Relaxed surfaces of KFSe2Hf4Si4P2Cu2 (I4/mmm)

Miller indices refer to the conventional cell with roughly a = 3.5 Å, c = 44.9 Å. A slab's termination, or an adsorbate's site, needn't be the most stable one. Unless it was free, the lattice is the bulk crystal's, which may come from another functional.

A (116) slab (10 Cu, 5 F, 20 Hf, 5 K, 10 P, 10 Se and 20 Si atoms), relaxed in r2SCAN+rVV10 with the first 28 atoms held:
80
Lattice="4.9956 0 0 0 23.9093 0 0 0 27.8782" pbc="T T F"
Hf 2.498 5.989 11.947
P 0 6.883 12.242
Si 1.249 3.565 12.462
Si 3.747 3.565 12.462
Hf 0 15.707 12.524
Se 0 0.061 12.621
Se 2.498 16.802 12.885
Hf 2.498 1.156 12.982
Si 1.249 13.299 13.044
Si 3.747 13.299 13.044
P 2.498 9.98 13.264
Hf 0 10.874 13.559
Cu 1.249 8.04 13.939
Cu 3.747 8.04 13.939
F 0 19.995 13.939
K 2.498 19.995 13.939
Hf 0 5.207 14.319
P 2.498 6.1 14.614
Si 1.249 2.782 14.834
Si 3.747 2.782 14.834
Hf 2.498 14.924 14.896
Se 2.498 23.188 14.993
Se 0 16.019 15.257
Hf 0 0.374 15.354
Si 1.249 12.516 15.416
Si 3.747 12.516 15.416
P 0 9.198 15.636
Hf 2.498 10.091 15.931
Se 2.498 17.744 7.46
Hf 0 17.299 8.104
F 0 19.37 8.154
Si 1.264 14.765 8.3
Si 3.732 14.765 8.3
P 2.498 11.45 8.47
K 2.498 20.587 8.782
Hf 0 12.32 8.897
Cu 1.254 9.589 9.185
Cu 3.742 9.589 9.185
P 2.498 7.647 9.651
Hf 0 6.814 9.778
Si 1.237 4.339 10.062
Si 3.758 4.339 10.062
Se 2.498 0.873 10.25
Hf 2.498 16.412 10.15
Si 1.238 14.063 10.64
Si 3.757 14.063 10.64
Se 0 17.661 10.644
Hf 0 1.969 10.682
P 0 10.715 10.892
Hf 2.498 11.616 11.183
F 2.498 20.529 11.232
Cu 1.272 8.801 11.56
Cu 3.724 8.801 11.56
K 0 20.837 11.632
K 0 19.154 16.246
Cu 1.272 7.28 16.318
Cu 3.724 7.28 16.318
F 2.498 19.461 16.646
Hf 2.498 4.465 16.695
P 0 5.366 16.987
Si 1.238 2.018 17.238
Si 3.757 2.018 17.238
Hf 0 14.112 17.196
Se 0 22.329 17.234
Se 2.498 15.208 17.628
Hf 2.498 23.578 17.728
Si 1.237 11.742 17.816
Si 3.758 11.742 17.816
Hf 0 9.267 18.1
P 2.498 8.434 18.227
Cu 1.254 6.492 18.694
Cu 3.742 6.492 18.694
Hf 0 3.761 18.981
K 2.498 19.404 19.096
P 2.498 4.631 19.408
Si 1.264 1.315 19.578
Si 3.732 1.315 19.578
F 0 20.62 19.724
Hf 0 22.691 19.775
Se 2.498 22.246 20.418

A (112) slab (10 Cu, 5 F, 20 Hf, 5 K, 10 P, 10 Se and 20 Si atoms), relaxed in r2SCAN+rVV10 with the first 28 atoms held:
80
Lattice="4.9956 0 0 0 22.8417 0 0 0 27.6176" pbc="T T F"
Se 0 2.796 11.694
Hf 2.498 3.942 11.82
Si 1.249 15.56 11.841
Si 3.747 15.56 11.841
Hf 0 8.181 12.286
P 2.498 9.117 12.389
P 0 12.359 12.746
Hf 2.498 13.295 12.849
Si 1.249 5.916 13.293
Si 3.747 5.916 13.293
Hf 0 17.534 13.315
Se 2.498 18.68 13.441
Cu 1.249 10.601 13.809
Cu 3.747 10.601 13.809
F 0 22.022 13.809
K 2.498 22.022 13.809
Se 2.498 2.523 14.176
Hf 0 3.669 14.303
Si 1.249 15.287 14.324
Si 3.747 15.287 14.324
Hf 2.498 7.908 14.769
P 0 8.844 14.872
P 2.498 12.086 15.229
Hf 0 13.021 15.331
Si 1.249 5.643 15.776
Si 3.747 5.643 15.776
Hf 2.498 17.261 15.798
Se 0 18.407 15.924
P 0 12.926 7.744
Se 2.498 18.58 7.919
Hf 2.498 13.659 8.106
F 0 20.285 8.269
Si 1.245 6.51 8.388
Si 3.751 6.51 8.388
Hf 0 18.252 8.632
K 2.498 21.64 8.626
Cu 1.249 11.19 8.797
Cu 3.746 11.19 8.797
Se 2.498 3.067 9.228
Si 1.238 15.824 9.318
Si 3.758 15.824 9.318
Hf 0 4.266 9.406
P 0 9.453 9.713
Hf 2.498 8.515 9.83
P 2.498 12.582 10.321
Hf 0 13.542 10.403
Si 1.248 6.216 10.791
Si 3.747 6.216 10.791
Hf 2.498 17.755 10.84
Se 0 19.042 11.064
F 2.498 21.947 11.055
Cu 1.228 10.837 11.325
Cu 3.768 10.837 11.325
K 0 22.361 11.378
K 0 21.684 16.24
Cu 1.228 10.366 16.292
Cu 3.768 10.366 16.292
Se 0 2.161 16.553
F 2.498 22.098 16.562
Hf 2.498 3.448 16.778
Si 1.248 14.986 16.827
Si 3.747 14.986 16.827
Hf 0 7.661 17.215
P 2.498 8.62 17.296
Hf 2.498 12.687 17.787
P 0 11.75 17.905
Hf 0 16.937 18.211
Si 1.238 5.379 18.299
Si 3.758 5.379 18.299
Se 2.498 18.136 18.39
Cu 1.249 10.013 18.82
Cu 3.746 10.013 18.82
Hf 0 2.951 18.985
K 2.498 22.405 18.991
Si 1.245 14.693 19.23
Si 3.751 14.693 19.23
F 0 0.917 19.348
Hf 2.498 7.544 19.511
Se 2.498 2.623 19.699
P 0 8.277 19.874

A (114) slab (10 Cu, 5 F, 20 Hf, 5 K, 10 P, 10 Se and 20 Si atoms), relaxed in r2SCAN+rVV10 with the first 28 atoms held:
80
Lattice="4.9956 0 0 2.4978 23.2478 0 0 0 27.5079" pbc="T T F"
Si 1.249 5.679 11.646
Si 3.747 5.679 11.646
P 2.498 12.143 11.79
Hf 4.996 13.062 11.992
Se 4.996 2.21 12.162
Hf 2.498 3.336 12.409
Cu 1.249 10.282 12.659
Cu 3.747 10.282 12.659
Hf 2.498 17.228 12.908
Se 4.996 18.354 13.156
Hf 4.996 7.502 13.326
P 2.498 8.421 13.528
Si 3.747 14.885 13.672
Si 6.245 14.885 13.672
F 2.498 21.638 13.879
K 4.996 21.638 13.879
Si 1.249 5.142 14.086
Si 3.747 5.142 14.086
P 4.996 11.606 14.229
Hf 2.498 12.526 14.431
Se 2.498 1.673 14.601
Hf 4.996 2.8 14.849
Cu 1.249 9.745 15.098
Cu 3.747 9.745 15.098
Hf 4.996 16.691 15.348
Se 2.498 17.817 15.596
Hf 2.498 6.965 15.765
P 4.996 7.884 15.968
Se 4.996 18.784 7.675
Cu 1.261 11.251 7.98
Cu 3.735 11.251 7.98
F 2.498 20.478 8.209
P 2.498 9.36 8.311
Hf 2.498 18.41 8.36
Hf 4.996 8.593 8.665
K 4.996 21.749 8.698
Si 3.759 15.912 8.783
Si 6.233 15.912 8.783
P 4.996 12.755 9.121
Si 1.24 6.201 9.179
Si 3.755 6.201 9.179
Hf 2.498 13.569 9.596
Se 2.498 2.784 9.711
Hf 4.996 3.903 10.046
Cu 1.244 10.812 10.296
Cu 3.752 10.812 10.296
Hf 4.996 17.713 10.48
Hf 2.498 8.064 10.9
Se 2.498 19.001 10.855
P 4.996 8.947 11.124
F 4.996 21.906 11.142
Si 3.737 15.421 11.196
Si 6.254 15.421 11.196
K 2.498 22.245 11.501
Si 3.738 14.324 16.139
Si 6.253 14.324 16.139
K 2.498 21.025 16.257
Si 1.239 4.596 16.548
Si 3.757 4.596 16.548
P 2.498 11.026 16.601
F 4.996 21.386 16.616
Se 4.996 1.02 16.9
Hf 4.996 11.946 16.863
Hf 2.498 2.304 17.272
Cu 1.245 9.151 17.687
Cu 3.751 9.151 17.687
Hf 2.498 16.119 17.718
Se 4.996 17.257 18.039
Hf 4.996 6.466 18.121
P 2.498 7.303 18.473
Si 3.736 13.828 18.581
Si 6.255 13.828 18.581
Si 1.264 4.114 18.947
Si 3.732 4.114 18.947
Hf 2.498 11.388 19.022
K 4.996 21.522 19.06
P 4.996 10.578 19.165
Hf 4.996 1.619 19.396
F 2.498 22.799 19.537
Se 2.498 1.242 20.091

A (118) slab (10 Cu, 5 F, 20 Hf, 5 K, 10 P, 10 Se and 20 Si atoms), relaxed in r2SCAN+rVV10 with the first 28 atoms held:
80
Lattice="4.9956 0 0 2.4978 24.8058 0 0 0 26.5237" pbc="T T F"
Hf 4.996 4.012 11.317
Se 4.996 22.853 11.42
Si 1.249 1.549 11.597
Si 3.747 1.549 11.597
P 2.498 4.874 11.696
Hf 2.498 23.908 11.885
K 2.498 18.769 12.352
F 4.996 18.769 12.352
Hf 2.498 13.63 12.82
P 4.996 7.859 13.009
Si 1.249 11.184 13.108
Si 3.747 11.184 13.108
Se 4.996 14.686 13.285
Hf 2.498 8.721 13.388
Cu 1.249 5.863 13.496
Cu 3.747 5.863 13.496
Hf 2.498 3.006 13.603
Se 2.498 21.847 13.707
Si 1.249 0.543 13.883
Si 3.747 0.543 13.883
P 4.996 3.868 13.982
Hf 4.996 22.902 14.171
F 2.498 17.763 14.639
K 4.996 17.763 14.639
Hf 4.996 12.624 15.106
P 2.498 6.853 15.296
Si 1.249 10.178 15.394
Si 3.747 10.178 15.394
K 2.498 20.838 7.719
Se 4.996 16.153 7.984
F 4.996 20.551 8.089
P 4.996 9.782 8.376
Si 3.76 13.101 8.522
Si 6.231 13.101 8.522
Hf 2.498 15.647 8.568
F 2.498 17.711 8.843
Cu 1.244 7.86 8.909
Cu 3.751 7.86 8.909
Hf 2.498 10.607 8.884
Se 2.498 23.924 9.142
Hf 2.498 5.042 9.236
P 4.996 5.883 9.186
Si 1.261 2.552 9.284
Si 3.735 2.552 9.284
Hf 2.498 0.128 9.675
K 4.996 18.777 9.76
Hf 4.996 14.55 10.517
P 2.498 8.817 10.716
Si 1.261 12.172 10.786
Si 3.735 12.172 10.786
Hf 4.996 9.686 11.093
Se 2.498 15.752 11.134
Cu 1.226 6.848 11.199
Cu 3.77 6.848 11.199
Se 2.498 13.71 15.559
Hf 4.996 7.685 15.693
Cu 1.227 4.871 15.792
Cu 3.768 4.871 15.792
Se 4.996 20.778 15.818
Hf 4.996 2.034 15.899
Si 3.757 24.35 16.206
Si 6.234 24.35 16.206
P 2.498 2.901 16.278
Hf 2.498 21.966 16.459
K 2.498 17.638 17.221
Hf 2.498 11.604 17.309
Si 1.261 9.176 17.707
Si 3.734 9.176 17.707
P 4.996 5.831 17.806
Hf 2.498 6.681 17.757
Se 4.996 12.627 17.827
F 4.996 18.798 18.018
Hf 2.498 1.101 18.108
Cu 1.244 3.853 18.083
Cu 3.752 3.853 18.083
Hf 4.996 20.854 18.381
Si 3.734 23.403 18.463
Si 6.257 23.403 18.463
P 4.996 1.929 18.614
Se 2.498 20.297 18.933

A (114) slab (10 Cu, 5 F, 20 Hf, 5 K, 10 P, 10 Se and 20 Si atoms), relaxed in r2SCAN+rVV10 with the first 30 atoms held:
80
Lattice="4.9956 0 0 2.4978 23.2478 0 0 0 27.7573" pbc="T T F"
Si 1.249 5.679 11.646
Si 3.747 5.679 11.646
P 2.498 12.143 11.79
Hf 4.996 13.062 11.992
Se 4.996 2.21 12.162
Hf 2.498 3.336 12.409
Cu 1.249 10.282 12.659
Cu 3.747 10.282 12.659
Hf 2.498 17.228 12.908
Se 4.996 18.354 13.156
Hf 4.996 7.502 13.326
P 2.498 8.421 13.528
Si 3.747 14.885 13.672
Si 6.245 14.885 13.672
F 2.498 21.638 13.879
K 4.996 21.638 13.879
Si 1.249 5.142 14.086
Si 3.747 5.142 14.086
P 4.996 11.606 14.229
Hf 2.498 12.526 14.431
Se 2.498 1.673 14.601
Hf 4.996 2.8 14.849
Cu 1.249 9.745 15.098
Cu 3.747 9.745 15.098
Hf 4.996 16.691 15.348
Se 2.498 17.817 15.596
Hf 2.498 6.965 15.765
P 4.996 7.884 15.968
Si 3.747 14.349 16.111
Si 6.245 14.349 16.111
Se 5 18.808 7.674
Cu 3.55 11.272 8.12
F 2.502 20.496 8.224
P 2.476 9.336 8.377
Hf 2.503 18.427 8.364
Hf 4.978 8.573 8.709
K 4.995 21.775 8.701
Si 3.765 15.927 8.804
Si 6.238 15.925 8.799
Si 1.244 6.187 9.189
Si 3.76 6.174 9.188
P 5.003 12.693 9.169
Hf 2.503 13.589 9.632
Se 2.501 2.765 9.717
Cu 1.381 10.844 9.929
Hf 4.999 3.894 10.052
Cu 3.896 10.863 10.368
Hf 4.997 17.729 10.484
Hf 2.521 8.063 10.895
Se 2.5 19.01 10.861
P 5.024 8.97 11.138
F 4.996 21.907 11.144
Si 3.739 15.434 11.206
Si 6.253 15.432 11.204
K 2.498 22.251 11.502
K 2.498 21.024 16.255
Si 1.24 4.595 16.553
Si 3.755 4.594 16.551
P 2.469 11.058 16.619
F 4.995 21.368 16.613
Se 4.994 1.017 16.896
Hf 4.973 11.964 16.862
Hf 2.496 2.298 17.273
Cu 3.597 9.165 17.389
Hf 2.494 16.133 17.705
Cu 1.117 9.184 17.828
Se 4.993 17.262 18.04
Hf 4.99 6.438 18.126
P 2.49 7.334 18.588
Si 6.249 13.841 18.568
Si 3.734 13.853 18.569
Si 1.255 4.103 18.959
Si 3.728 4.1 18.953
Hf 2.516 11.455 19.048
K 4.996 21.5 19.056
Hf 4.991 1.601 19.393
P 5.018 10.692 19.381
F 2.494 22.78 19.533
Cu 3.943 8.756 19.637
Se 2.494 1.219 20.083

A (110) slab (10 Cu, 5 F, 20 Hf, 5 K, 10 P, 10 Se and 20 Si atoms), relaxed in r2SCAN+rVV10 with the first 22 atoms held:
80
Lattice="4.9956 0 0 -2.4978 22.7047 0 0 0 28.0491" pbc="T T F"
Si 1.249 6.639 12.776
Si 3.747 6.639 12.776
Cu -1.249 11.352 12.776
Cu 1.249 11.352 12.776
Si -1.249 16.066 12.776
Si 1.249 16.066 12.776
K 0 0 14.025
F 2.498 0 14.025
Se 0 3.362 14.025
Hf 2.498 4.515 14.025
Hf 0 8.78 14.025
P 2.498 9.722 14.025
P 0 12.983 14.025
Hf 2.498 13.924 14.025
Hf 0 18.189 14.025
Se 2.498 19.343 14.025
Si 1.249 6.639 15.273
Si 3.747 6.639 15.273
Cu -1.249 11.352 15.273
Cu 1.249 11.352 15.273
Si -1.249 16.066 15.273
Si 1.249 16.066 15.273
Si -1.245 16.007 7.826
Si 1.245 16.007 7.826
Cu 1.255 11.275 7.975
Cu 3.741 11.275 7.975
Se 0 4.024 8.555
F 2.498 2.305 8.722
P 2.498 9.528 8.731
P 0 12.992 8.737
K 0 0.902 8.909
Hf 2.498 13.876 9.048
Se 2.498 19.338 9.034
Hf 0 18.119 9.092
Hf 0 8.852 9.214
Hf 2.498 4.292 9.287
Si 1.26 6.636 10.218
Si 3.735 6.636 10.218
Cu -1.245 11.327 10.344
Cu 1.245 11.327 10.344
Si -1.245 16.036 10.255
Si 1.245 16.036 10.255
F 0 0.37 11.297
Hf 0 4.558 11.535
Hf 2.498 8.788 11.542
P 2.498 12.958 11.499
Hf 0 13.89 11.511
Hf 2.498 18.19 11.502
Se 0 19.327 11.536
Se 2.498 3.267 11.628
P 0 9.69 11.562
K 0 22.627 11.572
Se 0 19.442 16.423
K 2.498 0.075 16.478
Se 2.498 3.371 16.505
Hf 0 4.505 16.544
P 0 9.792 16.54
P 2.498 12.969 16.463
Hf 0 13.911 16.498
Hf 2.498 18.152 16.506
Hf 2.498 8.827 16.552
F 2.498 22.333 16.751
Si 1.251 6.665 17.784
Si 3.745 6.665 17.784
Si -1.242 16.072 17.813
Si 1.242 16.072 17.813
Cu -1.247 11.375 17.928
Cu 1.247 11.375 17.928
Hf 2.498 13.822 18.773
Hf 0 18.402 18.759
Hf 0 8.839 18.949
Se 0 3.349 19.01
Hf 2.498 4.574 18.951
P 2.498 9.75 19.119
P 0 13.076 19.068
K 2.498 21.788 19.138
F 0 20.387 19.329
Se 2.498 18.669 19.496
Si 1.255 6.69 20.202
Si 3.741 6.69 20.202

A (110) slab (10 Cu, 5 F, 20 Hf, 5 K, 10 P, 10 Se and 20 Si atoms), relaxed in r2SCAN+rVV10 with the first 22 atoms held:
80
Lattice="4.9956 0 0 -2.4978 22.7047 0 0 0 28.0491" pbc="T T F"
Si 1.249 6.639 12.776
Si 3.747 6.639 12.776
Cu -1.249 11.352 12.776
Cu 1.249 11.352 12.776
Si -1.249 16.066 12.776
Si 1.249 16.066 12.776
K 0 0 14.025
F 2.498 0 14.025
Se 0 3.362 14.025
Hf 2.498 4.515 14.025
Hf 0 8.78 14.025
P 2.498 9.722 14.025
P 0 12.983 14.025
Hf 2.498 13.924 14.025
Hf 0 18.189 14.025
Se 2.498 19.343 14.025
Si 1.249 6.639 15.273
Si 3.747 6.639 15.273
Cu -1.249 11.352 15.273
Cu 1.249 11.352 15.273
Si -1.249 16.066 15.273
Si 1.249 16.066 15.273
Si -1.247 16.05 7.84
Si 1.24 16.05 7.835
Cu 3.554 11.327 8.105
Se 0.003 4.011 8.564
F 2.501 2.3 8.723
P 2.477 9.497 8.773
P 0.005 12.92 8.83
K -0.001 0.885 8.908
Hf 2.494 13.915 9.083
Hf -0.008 18.154 9.099
Se 2.491 19.378 9.051
Hf 2.5 4.284 9.292
Hf -0.015 8.828 9.252
Cu 1.378 11.284 9.978
Si 1.261 6.624 10.229
Si 3.741 6.618 10.232
Si -1.256 16.057 10.26
Si 1.237 16.053 10.258
Cu -1.097 11.373 10.4
F 0.001 0.377 11.301
Hf 0.003 4.547 11.545
Hf 2.52 8.786 11.537
P 2.482 12.916 11.489
Hf -0.016 13.893 11.498
Hf 2.493 18.205 11.512
Se -0.004 19.34 11.55
Se 2.5 3.262 11.632
P 0.026 9.704 11.571
K 0.001 22.633 11.571
Se -0.002 19.443 16.417
K 2.497 0.072 16.478
Se 2.502 3.365 16.499
Hf 0.005 4.499 16.537
P 2.471 13.001 16.478
Hf -0.022 13.918 16.512
Hf 2.495 18.158 16.504
Hf 2.514 8.811 16.551
P 0.016 9.788 16.56
F 2.497 22.328 16.748
Cu 3.595 11.332 17.649
Si 3.754 6.648 17.789
Si 1.26 6.651 17.791
Si -1.244 16.086 17.817
Si 1.237 16.081 17.82
Cu 1.12 11.421 18.071
Hf 2.513 13.877 18.797
Hf -0.003 18.421 18.757
Se 0.007 3.327 18.998
Hf 2.506 4.551 18.95
Hf 0.004 8.79 18.966
K 2.499 21.819 19.141
P 2.492 9.784 19.219
P 0.021 13.208 19.277
F -0.003 20.405 19.326
Se 2.495 18.693 19.485
Cu -1.056 11.378 19.944
Si 1.258 6.655 20.214
Si 3.744 6.655 20.209

A (107) slab (8 Cu, 4 F, 16 Hf, 4 K, 8 P, 8 Se and 16 Si atoms), relaxed in r2SCAN+rVV10 with the first 23 atoms held:
64
Lattice="3.5325 0 0 -1.7662 25.8527 0 0 0 27.9778" pbc="T T F"
Hf 0 7.711 11.983
Si 1.766 15.799 12.365
Se 1.766 19.521 12.381
F 0 23.319 12.438
Se 0 1.263 12.494
Si 0 4.986 12.51
Hf 1.766 13.073 12.892
Cu 1.766 9.97 13.213
Hf 0 17.664 13.381
Si 0 14.954 13.916
P 1.766 7.693 13.985
P 0 11.402 13.993
K 1.766 22.474 13.989
Si 1.766 4.141 14.062
Hf 1.766 1.432 14.597
Cu 0 9.125 14.764
Hf 0 6.022 15.086
Si 1.766 14.109 15.467
Se 1.766 17.832 15.483
F 0 21.629 15.54
Si 0 3.297 15.613
Se 1.766 25.427 15.597
Hf 1.766 11.384 15.994
Si 1.766 7.477 7.805
P 1.766 11.276 7.796
K 0 0.013 7.921
Hf 1.766 4.955 8.56
Cu 0 12.46 8.61
Hf 0 9.519 8.862
Se 1.766 20.84 9.099
Si 1.766 17.239 9.154
F 0 24.996 9.183
Se 0 3.009 9.271
Si 0 6.795 9.359
Hf 1.766 14.695 9.904
Cu 1.766 11.63 10.154
Hf 0 19.326 10.214
Si 0 16.632 10.742
P 1.766 9.355 10.837
K 1.766 23.813 10.776
P 0 13.085 10.885
Si 1.766 5.855 11.004
Hf 1.766 3.135 11.495
Cu 0 10.782 11.673
Cu 1.766 8.289 16.297
Hf 0 16.112 16.675
Si 0 13.239 16.985
P 1.766 5.976 17.078
P 0 9.704 17.128
K 1.766 20.854 17.079
Si 1.766 2.437 17.232
F 0 17.811 17.73
Hf 0 25.574 17.748
Cu 0 7.421 17.812
Hf 0 4.368 18.079
Si 1.766 12.186 18.634
Si 0 1.818 18.824
Se 1.766 24.001 18.779
Se 1.766 15.872 18.978
Hf 1.766 9.484 19.098
Cu 1.766 6.546 19.36
Hf 0 14.029 19.493
P 0 7.708 20.176
Si 0 11.474 20.191

A (217) slab (14 Cu, 7 F, 28 Hf, 7 K, 14 P, 14 Se and 28 Si atoms), relaxed in r2SCAN+rVV10 with the first 40 atoms held:
112
Lattice="7.8988 0 0 0.7899 23.3683 0 0 0 26.1154" pbc="T T F"
Hf 7.899 12.269 11.111
Cu 6.319 14.955 11.269
Hf 5.529 7.938 11.352
Si 3.949 10.188 11.617
K 3.16 3.364 11.653
P 2.37 13.37 11.655
P 4.739 16.726 11.651
Si 3.16 19.908 11.689
Cu 0.79 15.142 12.037
Hf 1.58 22.158 11.954
Hf 7.109 17.827 12.196
Se 3.16 0.097 12.449
F 5.529 3.551 12.421
Se 7.899 7.005 12.393
Si 6.319 10.375 12.385
Si 5.529 20.095 12.457
Hf 4.739 12.643 12.645
Cu 3.16 15.329 12.804
Hf 2.37 8.312 12.887
K 7.899 3.738 13.188
Si 0.79 10.562 13.152
P 7.109 13.744 13.19
P 1.58 17.1 13.186
Si 7.899 20.282 13.224
Hf 6.319 22.532 13.489
Cu 5.529 15.515 13.572
Hf 3.949 18.201 13.731
Se 4.739 7.378 13.927
Si 3.16 10.749 13.92
Se 7.899 0.471 13.984
F 2.37 3.925 13.956
Si 2.37 20.469 13.991
Hf 1.58 13.016 14.18
Cu 7.899 15.702 14.339
Hf 7.109 8.686 14.422
K 4.739 4.112 14.723
Si 5.529 10.936 14.687
P 3.949 14.118 14.725
P 6.319 17.474 14.721
Si 4.739 20.656 14.759
Se 6.653 20.708 6.784
Se 1.801 6.086 7.669
Si 8 9.408 7.827
Si 7.201 18.79 7.904
F 7.87 23.34 7.991
Hf 6.479 11.601 8.22
Cu 4.84 14.228 8.365
P 3.375 15.89 8.411
K 1.707 2.609 8.543
Si 2.382 9.487 8.526
P 0.844 12.643 8.519
Hf 3.844 7.202 8.583
Si 1.544 19.199 8.701
Hf 7.979 21.585 8.848
Cu 7.195 14.316 8.993
Se 6.266 6.394 9.182
Si 4.724 9.706 9.213
Hf 5.516 17.049 9.245
Cu 1.685 14.705 9.341
F 3.92 2.564 9.418
Si 3.909 19.358 9.381
Se 2.499 22.709 9.449
Hf 0.77 7.546 9.734
Hf 3.106 11.946 9.653
K 6.233 3.013 10.021
P 7.918 16.264 10.015
Si 7.126 9.806 10.065
P 5.52 12.978 10.114
Si 6.346 19.546 10.097
Cu 3.875 14.794 10.546
Hf 4.704 21.774 10.486
Hf 2.377 17.399 10.611
F 0.736 3.285 10.791
Si 1.589 9.986 10.845
Si 0.793 19.717 10.919
Se 7.058 23.114 10.935
Se 3.145 6.601 10.975
Hf 3.13 22.844 15.03
Cu 2.355 15.88 15.106
Hf 0.788 18.524 15.257
Si 7.87 11.184 15.456
Si 7.087 20.791 15.527
Se 4.77 0.943 15.556
Se 1.658 7.744 15.552
Hf 6.312 13.467 15.781
Cu 4.782 16.071 15.836
Hf 4.014 9.122 15.897
F 6.883 3.834 16.147
K 1.347 4.439 16.09
P 3.183 17.856 16.179
Si 1.578 20.956 16.284
Si 2.38 11.322 16.4
P 0.785 14.53 16.4
Hf 7.91 23.112 16.411
Hf 5.577 18.889 16.755
Cu 7.036 16.19 16.911
Se 6.275 8.037 16.992
Si 4.759 11.505 17.019
Hf 3.224 13.874 17.081
Si 3.967 21.106 17.208
Hf 0.56 9.503 17.278
Se 1.43 0.956 17.383
Cu 1.528 16.454 17.45
Si 7.12 11.714 17.722
Si 6.347 21.424 17.846
Hf 3.922 0.187 17.853
P 5.336 15.026 17.917
P 7.873 18.201 17.855
Cu 3.857 16.715 18.076
Hf 2.284 19.081 18.108
K 6.56 3.066 18.395
F 4.659 1.522 19.127
